Relaxed crystal structures

VAg2As2 (R-3m), relaxed in r2SCAN+rVV10:
{"group": "R-3m", "cell": {"a": 3.015, "c": 34.013}, "sites": [["V", "3a", 0, 0, 0], ["Ag", "6c", 0, 0, 0.4613], ["As", "6c", 0, 0, 0.3848]]}

VAg2As2 (C2/m), relaxed in r2SCAN+rVV10:
{"group": "C2/m", "cell": {"a": 8.917, "b": 3.136, "c": 12.32, "beta": 101.44}, "sites": [["V", "4i", 0.1058, 0, 0.1052], ["As", "4i", 0.3765, 0, 0.0578], ["As", "4i", 0.7441, 0, 0.2439], ["Ag", "4i", 0.0403, 0, 0.3379], ["Ag", "4i", 0.3496, 0, 0.4529]]}

VAg2As2 (P-4m2), relaxed in r2SCAN+rVV10:
{"group": "P-4m2", "cell": {"a": 4.126, "c": 5.974}, "sites": [["V", "1a", 0, 0, 0], ["Ag", "1c", 0.5, 0.5, 0.5], ["Ag", "1d", 0, 0, 0.5], ["As", "2g", 0, 0.5, 0.2035]]}

VAg2As2 (C2/m), relaxed in r2SCAN+rVV10:
{"group": "C2/m", "cell": {"a": 9.115, "b": 3.216, "c": 89.637, "beta": 91.51}, "sites": [["V", "4i", 0.8825, 0, 0.0502], ["V", "4i", 0.7256, 0, 0.022], ["V", "4i", 0.4906, 0, 0.1225], ["V", "4i", 0.3336, 0, 0.0943], ["V", "4i", 0.0988, 0, 0.1948], ["V", "4i", 0.9416, 0, 0.1665], ["V", "4i", 0.7089, 0, 0.2667], ["V", "4i", 0.5499, 0, 0.2388], ["As", "4i", 0.167, 0, 0.0437], ["As", "4i", 0.441, 0, 0.0286], ["As", "4i", 0.4749, 0, 0.0698], ["As", "4i", 0.1331, 0, 0.0024], ["As", "4i", 0.7751, 0, 0.1159], ["As", "4i", 0.0491, 0, 0.1009], ["As", "4i", 0.083, 0, 0.1421], ["As", "4i", 0.7412, 0, 0.0747], ["As", "4i", 0.3832, 0, 0.1882], ["As", "4i", 0.6572, 0, 0.1731], ["As", "4i", 0.6913, 0, 0.2143], ["As", "4i", 0.3493, 0, 0.147], ["As", "4i", 0.9925, 0, 0.2608], ["As", "4i", 0.2662, 0, 0.2453], ["As", "4i", 0.3068, 0, 0.2857], ["As", "4i", 0.9575, 0, 0.2193], ["Ag", "4i", 0.5846, 0, 0.2974], ["Ag", "4i", 0.8697, 0, 0.3122], ["Ag", "4i", 0.1521, 0, 0.3248], ["Ag", "4i", 0.4378, 0, 0.3379], ["Ag", "4i", 0.7232, 0, 0.3508], ["Ag", "4i", 1.0081, 0, 0.3639], ["Ag", "4i", 0.2929, 0, 0.3768], ["Ag", "4i", 0.5776, 0, 0.3899], ["Ag", "4i", 0.8625, 0, 0.4028], ["Ag", "4i", 0.1474, 0, 0.4158], ["Ag", "4i", 0.4324, 0, 0.4287], ["Ag", "4i", 0.7174, 0, 0.4417], ["Ag", "4i", 1.0024, 0, 0.4546], ["Ag", "4i", 0.2874, 0, 0.4676], ["Ag", "4i", 0.5724, 0, 0.4806], ["Ag", "4i", 0.8574, 0, 0.4935]]}

VAg2As2 (C2/m), relaxed in r2SCAN+rVV10:
{"group": "C2/m", "cell": {"a": 13.375, "b": 3.243, "c": 22.927, "beta": 91.38}, "sites": [["V", "4i", 0.1035, 0, 0.0216], ["V", "4i", 0.6556, 0, 0.2125], ["V", "4i", 0.449, 0, 0.1736], ["As", "4i", 0.4647, 0, 0.0577], ["As", "4i", 0.7448, 0, 0.0467], ["As", "4i", 1.0229, 0, 0.2505], ["As", "4i", 0.0866, 0, 0.1348], ["As", "4i", 0.2897, 0, 0.2461], ["As", "4i", 0.8089, 0, 0.1497], ["Ag", "4i", 0.0896, 0, 0.3611], ["Ag", "4i", 0.4246, 0, 0.3372], ["Ag", "4i", 0.7539, 0, 0.3431], ["Ag", "4i", 0.2521, 0, 0.4471], ["Ag", "4i", 0.5865, 0, 0.4621], ["Ag", "4i", 0.9192, 0, 0.4376]]}

VAg2As2 (C2/m), relaxed in r2SCAN+rVV10:
{"group": "C2/m", "cell": {"a": 8.85, "b": 3.311, "c": 13.093, "beta": 116.56}, "sites": [["V", "4i", 0.8319, 0, 0.1675], ["As", "4i", 0.569, 0, 0.2139], ["As", "4i", 0.1469, 0, 0.0207], ["Ag", "4i", 0.3288, 0, 0.3538], ["Ag", "4i", 0.106, 0, 0.4469]]}

VAg2As2 (C2/m), relaxed in r2SCAN+rVV10:
{"group": "C2/m", "cell": {"a": 9.069, "b": 3.196, "c": 34.447, "beta": 89.76}, "sites": [["V", "4i", 0.0183, 0, 0.3484], ["V", "4i", 0.171, 0, 0.2748], ["V", "4i", 0.424, 0, 0.5369], ["Ag", "4i", 0.0349, 0, 0.1926], ["Ag", "4i", 0.0793, 0, 0.9487], ["Ag", "4i", 0.2014, 0, 0.0846], ["Ag", "4i", 0.2399, 0, 0.8487], ["Ag", "4i", 0.36, 0, 0.9832], ["Ag", "4i", 0.483, 0, 0.1198], ["As", "4i", 0.1388, 0, 0.5196], ["As", "4i", 0.1646, 0, 0.4122], ["As", "4i", 0.2358, 0, 0.7737], ["As", "4i", 0.2668, 0, 0.6689], ["As", "4i", 0.4296, 0, 0.3992], ["As", "4i", 0.4557, 0, 0.2914]]}
